Relaxed structures from a DFT study of these cases:
- an O vacancy with added N near the interface of amorphous Al2O3 on bixbyite In2O3(001)
- an O vacancy near the interface of amorphous Al2O3 on bixbyite In2O3(001)

They can include metastable forms and reference structures, such as a clean host or a free molecule. Learned potentials proposed many of the starting structures, and made any amorphous part.

A periodic cell (Al44In48NO137, charge -1), relaxed in HSE06:
230
Lattice="10.1571 0 0 0 10.1571 0 0 0 26.5713" pbc="T T T"
O 6.437 3.996 0.182
O 1.947 4.495 0.259
O 3.872 9.504 0.37
In 2.684 7.787 0.942
In 7.88 2.697 1.104
In 0.082 4.965 1.056
In 7.604 7.767 1.148
In 0.212 9.846 1.069
In 5.293 0.589 1.247
In 2.701 2.79 1.24
In 5.34 5.442 1.262
O 9.31 1.249 2.104
O 1.189 6.429 2.142
O 6.308 9.103 2.138
O 4.184 4.053 2.244
O 4.002 6.802 2.336
O 1.712 9.171 2.419
O 8.744 4.141 2.47
O 6.788 6.349 2.526
O 9.07 8.674 2.481
O 3.661 1.349 2.559
O 6.497 1.74 2.633
O 1.373 3.63 2.69
In 7.82 0.133 3.325
In 2.645 5.248 3.313
In 0.48 7.763 3.643
In 9.976 2.678 3.678
In 5.518 7.77 3.667
In 4.911 2.688 3.763
In 2.662 0.158 3.992
In 7.792 5.228 4.052
O 1.346 1.702 4.836
O 6.441 3.687 4.824
O 9.106 6.809 4.8
O 4.005 8.731 4.759
O 8.744 1.279 4.867
O 3.656 4.142 4.913
O 1.727 6.363 4.878
O 6.788 9.194 4.855
O 6.319 6.442 5.232
O 1.252 9.113 5.207
O 4.097 1.339 5.28
O 9.202 4.038 5.252
In 0.153 0.499 6.221
In 2.685 2.708 6.227
In 7.776 2.701 6.227
In 5.219 4.904 6.239
In 0.155 5.59 6.219
In 2.67 7.781 6.214
In 7.754 7.782 6.207
In 5.227 9.97 6.208
O 6.342 1.365 7.176
O 1.268 4.053 7.199
O 4.095 6.443 7.193
O 9.18 9.123 7.169
O 8.731 6.365 7.547
O 3.641 9.206 7.541
O 1.716 1.285 7.582
O 9.118 1.729 7.632
O 6.797 4.128 7.551
O 1.333 6.818 7.64
O 6.407 8.757 7.617
O 4.026 3.67 7.671
In 7.754 0.17 8.4
In 2.68 5.247 8.432
In 0.5 2.706 8.762
In 5.572 2.707 8.775
In 4.862 7.797 8.751
In 9.948 7.788 8.759
In 2.677 0.167 9.107
In 7.769 5.249 9.09
O 6.414 6.827 9.826
O 6.79 1.29 9.93
O 4.017 1.73 9.922
O 9.114 3.667 9.854
O 1.329 8.761 9.88
O 8.725 9.213 9.919
O 1.708 4.129 9.97
O 3.632 6.393 9.952
O 1.254 1.365 10.347
O 6.369 4.07 10.289
O 9.192 6.436 10.318
O 4.086 9.156 10.31
In 5.192 0.536 11.33
In 2.684 2.685 11.345
In 7.781 2.714 11.277
In 0.138 4.88 11.299
In 5.246 5.608 11.275
In 2.683 7.824 11.303
In 7.724 7.798 11.276
In 0.12 10.002 11.302
O 4.132 4.042 12.151
O 6.295 9.146 12.217
O 1.237 6.43 12.338
O 9.169 1.371 12.364
O 6.415 1.816 12.625
O 8.746 4.122 12.61
O 6.797 6.368 12.585
O 9.098 8.776 12.618
O 1.684 9.195 12.645
O 1.349 3.65 12.728
O 4.032 6.872 12.671
O 3.626 1.305 12.83
In 7.671 0.131 13.44
In 2.735 5.267 13.383
In 0.393 7.75 13.789
In 4.924 2.719 13.872
In 9.997 2.719 13.912
In 5.522 7.73 13.932
In 7.867 5.3 14.135
In 2.562 0.057 14.284
O 3.819 4.227 14.79
O 8.908 6.984 14.82
O 6.992 8.934 14.87
O 4.176 9.042 14.96
O 1.05 1.389 15.051
O 6.72 3.55 15.088
O 8.675 1.118 15.191
O 5.814 1.222 15.202
O 6.119 6.113 15.231
O 2.168 6.275 15.239
O 9.342 4.171 15.279
O 1.106 8.892 15.418
Al 7.257 1.986 15.808
Al 8.014 8.051 15.944
Al 4.78 0.118 16.079
Al -0.001 0.16 16.095
O 3.34 1.148 16.208
O 1.594 3.84 16.335
Al 6.058 4.723 16.27
Al 3.058 4.892 16.278
Al 1.924 2.079 16.735
Al 0.057 4.755 16.68
Al 1.663 7.25 16.675
O 9.141 9.051 16.909
O 4.64 4.09 17.104
O 0.087 6.488 17.137
O 7.075 7.563 17.344
O 7.471 4.833 17.407
O 0.673 1.032 17.52
O 7.314 2.033 17.569
O 2.822 6.071 17.639
O 5.56 9.861 17.575
O 1.463 8.446 18.018
O 9.782 3.965 18.249
O 2.47 2.82 18.411
Al 7.62 6.287 18.396
Al 9.86 8.159 18.369
Al 8.057 3.422 18.456
Al 4.183 3.202 18.554
Al 5.854 8.248 18.573
Al 6.482 0.779 18.727
O 4.134 7.946 18.961
Al 0.733 0.77 19.325
Al 2.602 8.708 19.338
O 4.982 1.792 19.361
Al 1.086 3.585 19.368
Al 3.31 6.181 19.409
O 6.237 6.567 19.395
O 8.922 6.937 19.442
O 6.817 9.354 19.58
O 9.737 9.528 19.609
O 2.481 0.255 19.743
O 6.953 3.882 19.734
O 4.317 4.556 19.657
O 7.624 1.389 20.046
N 0.278 2.251 20.229
O 1.933 4.922 20.224
O 2.122 7.353 20.342
Al 5.951 5.288 20.583
Al 8.23 9.845 20.653
Al 3.91 1.016 20.761
Al 6.502 2.546 20.93
O 4.286 6.247 21.225
Al 8.565 6.778 21.244
Al 3.694 4.243 21.421
O 3.12 2.478 21.534
Al 9.297 2.286 21.616
Al 1.67 6.16 21.649
O 5.509 1.226 21.742
O 7.313 5.668 21.735
O 5.454 3.945 21.797
O 7.888 8.359 21.795
O 3.733 9.493 21.792
O 10.055 6.112 22.008
O 9.113 0.523 22.064
O 7.749 2.932 22.136
Al 3.976 7.715 22.182
O 0.105 3.376 22.697
O 2.471 4.664 22.681
Al 1.8 2.839 22.782
O 2.411 7.331 22.896
O 1.487 0.955 22.959
Al 6.934 4.25 23.079
Al 2.941 0.001 23.215
Al 6.933 8.317 23.329
Al 10.153 0.07 23.395
Al 9.945 4.98 23.429
Al 5.724 1.206 23.478
O 5.216 7.745 23.484
O 0.123 8.567 23.973
O 6.888 10.035 23.993
O 4.118 0.914 24.147
O 6.151 2.742 24.187
O 8.412 4.728 24.186
O 6.112 5.406 24.179
O 7.939 7.432 24.453
O 1.746 3.093 24.612
O 0.877 5.857 24.587
Al 1.771 7.709 24.56
O 2.496 9.363 24.677
O 9.505 1.039 24.804
Al 4.824 6.384 24.892
Al 2.322 4.811 25.133
Al 7.479 5.857 25.242
O 4.105 4.616 25.316
Al 7.927 0.359 25.374
Al 9.45 7.806 25.409
O 3.156 6.861 25.497
Al 0.49 2.25 25.555
Al 5.256 3.29 25.584
Al 3.23 0.489 25.755
O 6.029 6.737 26.301
O 8.613 9.166 26.333
O 4.217 2.023 26.449
O 0.874 8.091 26.351
O 6.959 1.169 26.538
O 9.601 3.223 26.546
O 8.789 6.366 26.545
O 1.589 1.175 26.557

A periodic cell (Al44In48O138), relaxed in r2SCAN:
230
Lattice="10.1571 0 0 0 10.1571 0 0 0 26.5713" pbc="T T T"
O 6.501 4.124 0.041
O 8.804 6.311 0.049
O 1.808 4.305 0.053
O 3.823 9.599 0.221
In 2.698 7.913 0.99
In 2.675 2.737 1.145
In 7.837 2.681 1.077
In 0.053 4.887 1.113
In 0.141 9.842 1.053
In 5.272 0.612 1.167
In 7.584 7.772 1.159
In 5.356 5.468 1.319
O 9.282 1.247 2.045
O 1.214 6.44 2.039
O 4.134 4.046 2.128
O 6.255 9.119 2.09
O 3.992 6.835 2.319
O 1.682 9.225 2.367
O 3.625 1.342 2.463
O 8.682 4.109 2.451
O 6.794 6.361 2.531
O 9.047 8.672 2.454
O 6.463 1.769 2.554
O 1.322 3.64 2.576
In 7.769 0.135 3.312
In 2.624 5.249 3.287
In 0.446 7.74 3.623
In 4.871 2.687 3.717
In 9.946 2.671 3.662
In 5.486 7.785 3.681
In 2.634 0.17 3.974
In 7.757 5.212 4.064
O 3.947 8.732 4.74
O 8.706 1.268 4.83
O 1.315 1.707 4.782
O 6.398 3.671 4.796
O 3.618 4.135 4.844
O 1.681 6.349 4.836
O 9.068 6.801 4.779
O 6.748 9.195 4.836
O 4.065 1.338 5.221
O 9.172 4.016 5.231
O 6.274 6.434 5.217
O 1.202 9.103 5.159
In 0.108 0.473 6.192
In 2.643 2.697 6.193
In 7.729 2.682 6.212
In 5.172 4.898 6.216
In 0.111 5.574 6.21
In 2.617 7.774 6.199
In 7.71 7.766 6.197
In 5.172 9.962 6.201
O 6.289 1.347 7.151
O 1.225 4.033 7.17
O 4.051 6.434 7.19
O 9.144 9.095 7.168
O 1.673 1.258 7.533
O 6.742 4.114 7.545
O 8.671 6.336 7.547
O 3.593 9.191 7.533
O 9.063 1.698 7.61
O 3.974 3.656 7.628
O 1.285 6.807 7.63
O 6.357 8.718 7.616
In 7.708 0.13 8.372
In 2.639 5.231 8.403
In 0.451 2.677 8.713
In 5.514 2.693 8.736
In 9.874 7.745 8.754
In 4.81 7.773 8.752
In 2.615 0.136 9.077
In 7.696 5.238 9.087
O 9.071 3.666 9.804
O 6.735 1.248 9.89
O 3.974 1.713 9.881
O 1.671 4.112 9.946
O 6.352 6.823 9.918
O 1.256 8.705 9.901
O 8.626 9.155 9.947
O 3.58 6.339 9.986
O 1.206 1.317 10.311
O 6.297 4.053 10.325
O 3.999 9.103 10.324
O 9.104 6.422 10.365
In 5.177 0.467 11.243
In 7.766 2.662 11.18
In 0.102 4.871 11.248
In 0.031 9.934 11.244
In 2.624 2.66 11.264
In 5.203 5.626 11.316
In 2.583 7.745 11.291
In 7.654 7.764 11.352
O 9.134 1.306 12.21
O 4.052 4.093 12.209
O 6.193 9.092 12.303
O 1.085 6.413 12.455
O 6.415 1.779 12.559
O 8.732 4.066 12.573
O 3.644 1.278 12.704
O 1.31 3.625 12.677
O 9.008 8.729 12.732
O 1.535 9.092 12.7
O 3.919 6.87 12.751
O 6.703 6.347 12.851
In 7.616 0.105 13.446
In 2.605 5.22 13.396
In 4.959 2.789 13.616
In 9.934 2.591 13.783
In 0.288 7.759 13.941
In 2.558 0.033 14.042
In 8.089 5.298 14.095
In 5.359 7.722 14.057
O 8.476 1.441 14.844
O 1.435 1.615 14.774
O 3.518 3.756 14.88
O 6.693 3.872 15.005
O 6.802 8.964 14.994
O 8.788 7.01 15.105
O 4.058 9.268 15.1
O 5.647 1.522 15.206
O 9.527 4.148 15.27
O 2.216 6.184 15.265
Al 7.19 2.245 15.627
O 5.022 6.048 15.564
Al 2.453 2.616 15.753
O 1.204 8.641 15.766
Al 4.763 0.352 16.111
Al 7.909 8.221 16.114
Al 3.429 5.159 16.223
Al 6.023 4.846 16.318
O 1.835 3.949 16.684
Al 0.193 4.584 16.725
Al 1.779 7.166 16.727
O 3.393 1.425 16.771
O 8.9 9.236 17.066
O 4.71 4.101 17.245
Al 0.406 9.496 17.162
O 0.301 6.248 17.323
O 7.265 2.3 17.395
O 7.451 5.028 17.377
O 5.729 0.015 17.512
O 6.857 7.62 17.454
O 3.1 6.252 17.639
O 0.852 0.86 17.777
Al 2.389 1.303 18.268
O 9.759 3.76 18.283
O 1.341 8.263 18.325
Al 7.995 3.574 18.407
Al 5.813 8.655 18.47
Al 6.732 1.039 18.571
Al 7.319 6.334 18.564
Al 4.243 3.422 18.769
O 4.134 8.334 18.767
O 2.528 2.934 18.957
Al 0.273 6.854 19.038
Al 3.979 6.529 19.17
Al 1 3.782 19.432
O 5.281 2.053 19.519
O 5.859 6.662 19.546
O 3.079 0.379 19.572
O 8.7 6.66 19.601
O 6.803 9.67 19.617
O 7.952 1.887 19.744
O 6.96 4.224 19.707
Al 2.568 8.801 19.703
O 1.113 5.477 19.839
O 4.205 4.761 19.881
O 2.965 7.183 20.535
Al 4.262 0.986 20.788
Al 6.646 2.757 20.807
O 0.433 7.731 20.776
O 1.108 9.044 20.846
O 0.509 2.784 20.854
Al 6.002 5.412 20.888
Al 9.121 2.036 21.13
Al 7.422 9.868 21.25
Al 1.532 6.254 21.539
Al 8.675 6.762 21.472
O 6.051 0.974 21.705
O 3.403 2.358 21.655
Al 3.914 4.28 21.675
O 3.867 9.486 21.743
O 8.976 0.411 21.816
O 5.634 3.783 21.834
O 7.389 5.665 21.934
O 7.596 8.255 21.924
O 7.997 2.992 22.027
O 4.631 5.964 21.96
O 2.236 4.557 22.074
O 10.022 5.839 22.232
Al 3.921 7.571 22.211
Al 1.683 2.782 22.282
O 1.404 0.986 22.739
O 2.344 7.238 22.933
Al 2.916 0.095 23.03
Al 10.112 0.006 23.201
Al 7.115 4.181 23.155
Al 5.816 1.141 23.526
Al 6.84 8.147 23.555
Al 10.07 4.921 23.734
O 5.118 7.765 23.652
O 0.789 3.32 23.843
O 0.036 8.547 23.887
O 4.14 0.968 23.974
O 6.904 9.93 24.005
O 6.279 2.69 24.132
O 8.483 4.581 24.316
O 6.143 5.24 24.277
O 7.948 7.232 24.506
Al 1.718 7.86 24.527
O 2.476 9.458 24.49
O 9.43 1.002 24.591
O 0.849 6.047 24.758
Al 4.857 6.373 24.849
O 3.958 4.636 24.994
Al 0.32 2.324 25.313
Al 7.964 0.31 25.36
Al 5.28 3.435 25.413
Al 2.379 5.306 25.389
Al 7.47 5.647 25.441
Al 9.461 7.704 25.41
Al 3.233 0.595 25.595
O 3.164 6.924 25.556
O 1.643 1.398 26.155
O 4.276 2.128 26.288
O 5.987 6.725 26.293
O 0.897 8.207 26.276
O 8.602 9.1 26.278
O 6.964 1.149 26.464
O 9.522 3.183 26.48
